Relaxed structures: Fm-3m Ag(111) on P63/mmc Ti2GaC(0001)

13 cells of Ag(111) on 12 of Ti2GaC(0001), with [13-4] along [1-100]; the film is strained by +2.0% and +2.0% in the plane and −1.4% along its normal. The learned potential PET-MAD placed the film on the substrate, for up to three pairs of terminations. DFT then relaxed up to 6 Å on each side of the interface, with the rest of the substrate held and the rest of the film rigid, and the same atoms of each slab alone.

The interface (Ag65C24Ga24Ti48), relaxed in r2SCAN+rVV10:
161
Lattice="0 10.6153 0 -9.1931 -5.3077 0 0 0 35.84" pbc="T T F"
Ga -9.192 -3.539 6.554
Ga -7.66 -0.885 6.554
Ga -4.595 -0.885 6.554
Ga -9.192 1.769 6.554
Ga -6.127 1.769 6.554
Ga -3.063 1.769 6.554
Ga -7.66 4.423 6.554
Ga -4.595 4.423 6.554
Ga -1.531 4.423 6.554
Ga -6.127 7.076 6.554
Ga -3.063 7.076 6.554
Ga -1.531 9.73 6.554
Ti -7.663 -4.423 8.68
Ti -6.131 -1.769 8.68
Ti -3.066 -1.769 8.68
Ti -7.663 0.885 8.68
Ti -4.598 0.885 8.68
Ti -1.534 0.885 8.68
Ti -6.131 3.539 8.68
Ti -3.066 3.539 8.68
Ti -0.002 3.539 8.68
Ti -4.598 6.193 8.68
Ti -1.534 6.193 8.68
Ti -0.002 8.846 8.68
C -7.663 -2.654 9.837
C -4.599 -2.654 9.837
C -6.131 -0.001 9.837
C -3.067 -0.001 9.837
C -0.002 -0.001 9.837
C -7.663 2.653 9.837
C -4.599 2.653 9.837
C -1.534 2.653 9.837
C -6.131 5.307 9.837
C -3.067 5.307 9.837
C -0.002 5.307 9.837
C -1.534 7.961 9.837
Ti -6.131 -3.538 10.977
Ti -7.663 -0.884 10.977
Ti -4.599 -0.884 10.977
Ti -1.535 -0.884 10.977
Ti -6.131 1.769 10.977
Ti -3.067 1.769 10.977
Ti -0.002 1.769 10.977
Ti -7.663 4.423 10.977
Ti -4.599 4.423 10.977
Ti -1.535 4.423 10.977
Ti -3.067 7.077 10.977
Ti -0.002 7.077 10.977
Ga -7.661 -4.423 13.135
Ga -6.129 -1.769 13.135
Ga -3.064 -1.769 13.135
Ga -7.661 0.885 13.135
Ga -4.597 0.885 13.135
Ga -1.532 0.885 13.135
Ga -6.129 3.538 13.135
Ga -3.064 3.538 13.135
Ga 0 3.538 13.135
Ga -4.597 6.192 13.135
Ga -1.532 6.192 13.135
Ga 0 8.846 13.135
Ti -6.132 -3.537 15.3
Ti -7.663 -0.879 15.298
Ti -4.603 -0.89 15.304
Ti -1.544 -0.885 15.318
Ti -9.189 1.777 15.313
Ti -6.131 1.779 15.302
Ti -3.078 1.766 15.304
Ti -0.014 1.774 15.304
Ti -7.664 4.44 15.308
Ti -4.596 4.426 15.302
Ti -1.531 4.422 15.306
Ti -3.058 7.069 15.31
C -7.67 -2.646 16.436
C -6.129 -0.005 16.444
C -9.174 0.005 16.454
C -3.083 -0.02 16.468
C -0.016 0.02 16.469
C -7.654 2.672 16.467
C -4.601 2.653 16.457
C -1.54 2.653 16.458
C -6.135 5.321 16.457
C -3.053 5.303 16.464
C -4.603 7.946 16.452
C -1.522 7.956 16.487
Ti -7.676 -4.388 17.581
Ti -6.141 -1.782 17.573
Ti -7.619 0.904 17.578
Ti -4.614 0.881 17.585
Ti -1.589 0.899 17.582
Ti -3.075 3.53 17.584
Ti -9.172 3.577 17.572
Ti -6.108 3.565 17.586
Ti -0.005 3.55 17.577
Ti -4.591 6.165 17.579
Ti -1.498 6.164 17.586
Ti -3.087 8.796 17.58
Ag -7.807 -2.486 19.93
Ag -4.381 4.486 19.938
Ag -5.675 -0.399 19.952
Ag -8.685 0.28 19.985
Ag -0.558 0.785 20.038
Ag -3.503 1.724 19.955
Ag -6.488 2.259 19.968
Ag -1.524 3.718 19.965
Ag -7.132 5.061 19.984
Ag -2.427 6.668 20.03
Ag -5.104 7.424 19.969
Ag -2.792 -1.015 20.071
Ag -0.14 8.366 20.13
Ag -6.703 -3.74 22.307
Ag -4.551 -1.654 22.326
Ag -7.359 -0.862 22.307
Ag -5.212 1.183 22.324
Ag -0.3 2.469 22.322
Ag -3.144 3.267 22.336
Ag -5.961 3.994 22.341
Ag -1.063 5.308 22.339
Ag -3.919 6.087 22.347
Ag -2.387 0.448 22.376
Ag -8.059 1.946 22.366
Ag -8.778 4.828 22.368
Ag -1.766 8.145 22.393
Ag -8.325 -4.126 24.651
Ag -6.203 -2.085 24.651
Ag -9.032 -1.268 24.651
Ag -4.082 -0.044 24.651
Ag -6.91 0.773 24.651
Ag -1.96 1.998 24.651
Ag -4.789 2.814 24.651
Ag -7.617 3.631 24.651
Ag -2.667 4.856 24.651
Ag -5.496 5.672 24.651
Ag -0.546 6.897 24.651
Ag -3.374 7.714 24.651
Ag -1.253 9.755 24.651
Ag -7.852 -2.499 26.972
Ag -2.902 -1.274 26.972
Ag -5.731 -0.457 26.972
Ag -8.559 0.359 26.972
Ag -0.78 0.768 26.972
Ag -3.609 1.584 26.972
Ag -6.438 2.401 26.972
Ag -1.488 3.626 26.972
Ag -4.316 4.442 26.972
Ag -7.145 5.259 26.972
Ag -2.195 6.484 26.972
Ag -5.024 7.3 26.972
Ag -0.073 8.525 26.972
Ag -6.673 -3.719 29.294
Ag -4.552 -1.678 29.294
Ag -7.38 -0.861 29.294
Ag -2.43 0.363 29.294
Ag -5.259 1.18 29.294
Ag -8.088 1.997 29.294
Ag -0.309 2.405 29.294
Ag -3.138 3.221 29.294
Ag -5.966 4.038 29.294
Ag -8.795 4.855 29.294
Ag -1.016 5.263 29.294
Ag -3.845 6.079 29.294
Ag -1.723 8.121 29.294

The strained slab of Fm-3m Ag(111) alone (Ag65), relaxed in r2SCAN+rVV10:
65
Lattice="0 10.6153 0 -9.1931 -5.3077 0 0 0 22.4" pbc="T T F"
Ag -7.852 -2.478 6.599
Ag -2.903 -1.253 6.599
Ag -5.731 -0.436 6.6
Ag -8.56 0.38 6.6
Ag -0.781 0.789 6.599
Ag -3.609 1.605 6.599
Ag -6.438 2.421 6.599
Ag -1.488 3.647 6.599
Ag -4.317 4.463 6.599
Ag -7.146 5.279 6.599
Ag -2.196 6.504 6.599
Ag -5.024 7.32 6.6
Ag -0.073 8.545 6.599
Ag -6.681 -3.702 8.891
Ag -4.559 -1.661 8.891
Ag -7.387 -0.843 8.891
Ag -2.437 0.381 8.891
Ag -5.265 1.198 8.891
Ag -8.094 2.015 8.891
Ag -0.316 2.424 8.891
Ag -3.144 3.24 8.891
Ag -5.973 4.055 8.891
Ag -8.803 4.872 8.89
Ag -1.023 5.282 8.891
Ag -3.852 6.097 8.891
Ag -1.73 8.139 8.89
Ag -8.329 -4.115 11.191
Ag -6.208 -2.074 11.191
Ag -9.036 -1.257 11.191
Ag -4.086 -0.033 11.191
Ag -6.915 0.784 11.191
Ag -1.965 2.009 11.191
Ag -4.793 2.826 11.191
Ag -7.622 3.642 11.191
Ag -2.672 4.867 11.191
Ag -5.501 5.684 11.191
Ag -0.55 6.908 11.191
Ag -3.379 7.725 11.191
Ag -1.258 9.766 11.191
Ag -7.857 -2.487 13.512
Ag -2.907 -1.263 13.512
Ag -5.735 -0.446 13.512
Ag -8.564 0.37 13.512
Ag -0.785 0.779 13.512
Ag -3.614 1.595 13.512
Ag -6.442 2.412 13.512
Ag -1.492 3.637 13.512
Ag -4.321 4.453 13.512
Ag -7.15 5.27 13.512
Ag -2.2 6.495 13.512
Ag -5.028 7.311 13.512
Ag -0.078 8.536 13.512
Ag -6.678 -3.708 15.834
Ag -4.556 -1.667 15.834
Ag -7.385 -0.85 15.834
Ag -2.435 0.374 15.834
Ag -5.264 1.191 15.834
Ag -8.092 2.008 15.834
Ag -0.314 2.416 15.834
Ag -3.142 3.232 15.834
Ag -5.971 4.049 15.834
Ag -8.8 4.866 15.834
Ag -1.021 5.274 15.834
Ag -3.849 6.09 15.834
Ag -1.728 8.132 15.834

The interface (Ag65C24Ga24Ti48), relaxed in r2SCAN+rVV10:
161
Lattice="0 10.6153 0 -9.1931 -5.3077 0 0 0 35.84" pbc="T T F"
Ti -9.192 -3.538 6.641
Ti -6.128 -3.539 6.641
Ti -7.66 -0.885 6.641
Ti -4.596 -0.885 6.641
Ti -1.531 -0.885 6.641
Ti -9.192 1.769 6.641
Ti -6.128 1.769 6.641
Ti -3.063 1.769 6.641
Ti -7.66 4.423 6.641
Ti -4.596 4.423 6.641
Ti -1.531 4.423 6.641
Ti -3.063 7.077 6.641
C -7.658 -2.655 7.785
C -9.191 -0.001 7.785
C -6.126 -0.001 7.785
C -3.062 -0.001 7.785
C -7.658 2.653 7.785
C -4.594 2.653 7.785
C -1.53 2.653 7.785
C -9.191 5.307 7.785
C -6.126 5.307 7.785
C -3.062 5.307 7.785
C -4.594 7.961 7.785
C -1.53 7.961 7.785
Ti -9.19 -1.769 8.926
Ti -6.126 -1.769 8.926
Ti -7.658 0.885 8.926
Ti -4.593 0.885 8.926
Ti -1.529 0.885 8.926
Ti -9.19 3.539 8.926
Ti -6.126 3.539 8.926
Ti -3.061 3.539 8.926
Ti -7.658 6.193 8.926
Ti -4.593 6.193 8.926
Ti -1.529 6.193 8.926
Ti -3.061 8.847 8.926
Ga -6.129 -3.538 11.089
Ga -7.661 -0.885 11.089
Ga -4.597 -0.885 11.089
Ga -1.532 -0.885 11.089
Ga -6.129 1.769 11.089
Ga -3.064 1.769 11.089
Ga 0 1.769 11.089
Ga -7.661 4.423 11.089
Ga -4.597 4.423 11.089
Ga -1.532 4.423 11.089
Ga -3.064 7.077 11.089
Ga 0 7.077 11.089
Ti -6.132 -1.78 13.257
Ti -7.653 0.884 13.254
Ti -4.582 0.877 13.271
Ti -1.536 0.887 13.281
Ti -6.125 3.533 13.27
Ti -3.063 3.542 13.275
Ti -0.009 3.544 13.258
Ti -7.674 6.183 13.268
Ti -4.604 6.191 13.273
Ti -1.537 6.204 13.27
Ti -3.067 8.842 13.279
Ti 0.001 8.847 13.276
C -7.677 -2.655 14.385
C -9.185 0.011 14.384
C -6.12 -0.017 14.384
C -3.063 0.004 14.429
C -4.588 2.648 14.401
C -7.643 2.652 14.406
C -1.54 2.668 14.419
C -9.19 5.302 14.425
C -6.135 5.301 14.397
C -3.067 5.312 14.399
C -4.605 7.944 14.415
C -1.54 7.957 14.423
Ti -6.177 -3.538 15.539
Ti -7.661 -0.885 15.528
Ti -4.606 -0.916 15.547
Ti -6.109 1.726 15.536
Ti -9.165 1.774 15.539
Ti -0.017 1.788 15.549
Ti -4.601 4.421 15.541
Ti -1.509 4.46 15.543
Ti -3.068 1.787 15.583
Ti -7.641 4.414 15.572
Ti -3.083 7.057 15.581
Ti -1.532 9.726 15.555
Ga -7.922 -4.479 17.743
Ga -6.206 -1.802 17.697
Ga -3.098 -1.773 17.717
Ga -9.169 -1.674 17.704
Ga -4.397 0.663 17.748
Ga -7.584 0.832 17.695
Ga -1.481 0.892 17.717
Ga -5.663 3.103 17.739
Ga -9.165 3.497 17.711
Ga -2.976 4.279 17.744
Ga -5.193 5.983 17.742
Ga -1.39 6.478 17.745
Ag -7.642 -0.882 19.842
Ag -6.687 -3.625 19.898
Ag -4.764 -1.542 19.9
Ag -2.711 0.354 19.943
Ag -5.754 1.321 19.898
Ag -8.517 1.949 19.905
Ag -0.465 2.256 19.902
Ag -9.026 4.844 19.937
Ag -1.298 4.963 19.896
Ag -1.987 8.093 19.947
Ag -3.511 3.068 19.971
Ag -6.268 4.184 19.992
Ag -3.925 6.025 19.983
Ag -8.511 -4.175 22.238
Ag -6.433 -2.069 22.23
Ag -4.351 -0.006 22.238
Ag -7.206 0.736 22.232
Ag -2.175 1.969 22.243
Ag -7.901 3.568 22.242
Ag -0.061 3.971 22.231
Ag -0.847 6.818 22.237
Ag -3.633 7.722 22.244
Ag -1.508 9.732 22.249
Ag -5.081 2.801 22.276
Ag -2.909 4.788 22.276
Ag -5.716 5.682 22.275
Ag -8.104 -2.521 24.56
Ag -3.153 -1.296 24.56
Ag -5.982 -0.479 24.56
Ag -8.811 0.337 24.56
Ag -1.032 0.746 24.56
Ag -3.861 1.562 24.56
Ag -6.689 2.379 24.56
Ag -1.739 3.604 24.56
Ag -4.568 4.42 24.56
Ag -7.396 5.237 24.56
Ag -2.446 6.462 24.56
Ag -5.275 7.278 24.56
Ag -0.325 8.503 24.56
Ag -6.924 -3.751 26.881
Ag -4.802 -1.71 26.881
Ag -7.631 -0.893 26.881
Ag -2.681 0.332 26.881
Ag -5.51 1.148 26.881
Ag -8.338 1.965 26.881
Ag -0.559 2.373 26.881
Ag -3.388 3.19 26.881
Ag -6.217 4.007 26.881
Ag -9.045 4.823 26.881
Ag -1.266 5.231 26.881
Ag -4.095 6.048 26.881
Ag -1.974 8.089 26.881
Ag -8.574 -4.155 29.203
Ag -6.452 -2.114 29.203
Ag -4.331 -0.072 29.203
Ag -7.159 0.744 29.203
Ag -2.209 1.969 29.203
Ag -5.038 2.786 29.203
Ag -7.867 3.602 29.203
Ag -0.088 4.011 29.203
Ag -2.916 4.827 29.203
Ag -5.745 5.644 29.203
Ag -0.795 6.869 29.203
Ag -3.624 7.685 29.203
Ag -1.502 9.727 29.203
